Relaxed structures: P63mc AlN(10-10) on Fm-3m ScN(100)

2 cells of AlN(10-10) on 3 of ScN(100), with [1-210] along [011]; the film is strained by +2.7% and −3.9% in the plane and +0.4% along its normal. The learned potential PET-MAD placed the film on the substrate, for up to three pairs of terminations. DFT then relaxed up to 6 Å on each side of the interface, with the rest of the substrate held and the rest of the film rigid, and the same atoms of each slab alone.

The strained slab of P63mc AlN(10-10) alone (28 Al and 28 N atoms), relaxed in r2SCAN+rVV10:
56
Lattice="3.1844 0 0 0 9.5532 0 0 0 30.24" pbc="T T F"
N 1.601 0.956 6.63
N 1.601 5.732 6.63
Al 1.601 3.974 6.824
Al 1.601 8.751 6.824
Al 0.009 1.456 7.4
Al 0.009 6.233 7.4
N 0.009 3.334 7.477
N 0.009 8.11 7.477
N 0.009 0.97 9.289
Al 0.009 3.877 9.319
N 0.009 5.747 9.289
Al 0.009 8.654 9.319
Al 1.601 1.47 10.158
N 1.601 3.354 10.165
Al 1.601 6.246 10.158
N 1.601 8.131 10.165
N 1.601 0.971 11.984
Al 1.601 3.868 11.978
N 1.601 5.748 11.984
Al 1.601 8.645 11.978
Al 0.009 1.48 12.869
N 0.009 3.36 12.862
Al 0.009 6.257 12.869
N 0.009 8.137 12.862
N 0.009 0.971 14.681
Al 0.009 3.868 14.674
N 0.009 5.748 14.681
Al 0.009 8.645 14.674
Al 1.601 1.48 15.566
N 1.601 3.36 15.559
Al 1.601 6.257 15.566
N 1.601 8.137 15.559
N 1.601 0.971 17.378
Al 1.601 3.868 17.371
N 1.601 5.748 17.378
Al 1.601 8.645 17.371
Al 0.009 1.48 18.262
N 0.009 3.36 18.255
Al 0.009 6.257 18.262
N 0.009 8.137 18.255
N 0.009 0.965 20.075
Al 0.009 3.857 20.074
N 0.009 5.742 20.075
Al 0.009 8.634 20.074
Al 1.601 1.49 20.915
N 1.601 3.361 20.949
Al 1.601 6.266 20.915
N 1.601 8.137 20.949
N 1.6 0.95 22.767
Al 1.601 3.847 22.834
N 1.6 5.727 22.767
Al 1.601 8.623 22.834
Al 0.007 1.59 23.413
Al 0.007 6.367 23.413
N 0.008 3.348 23.61
N 0.008 8.124 23.61
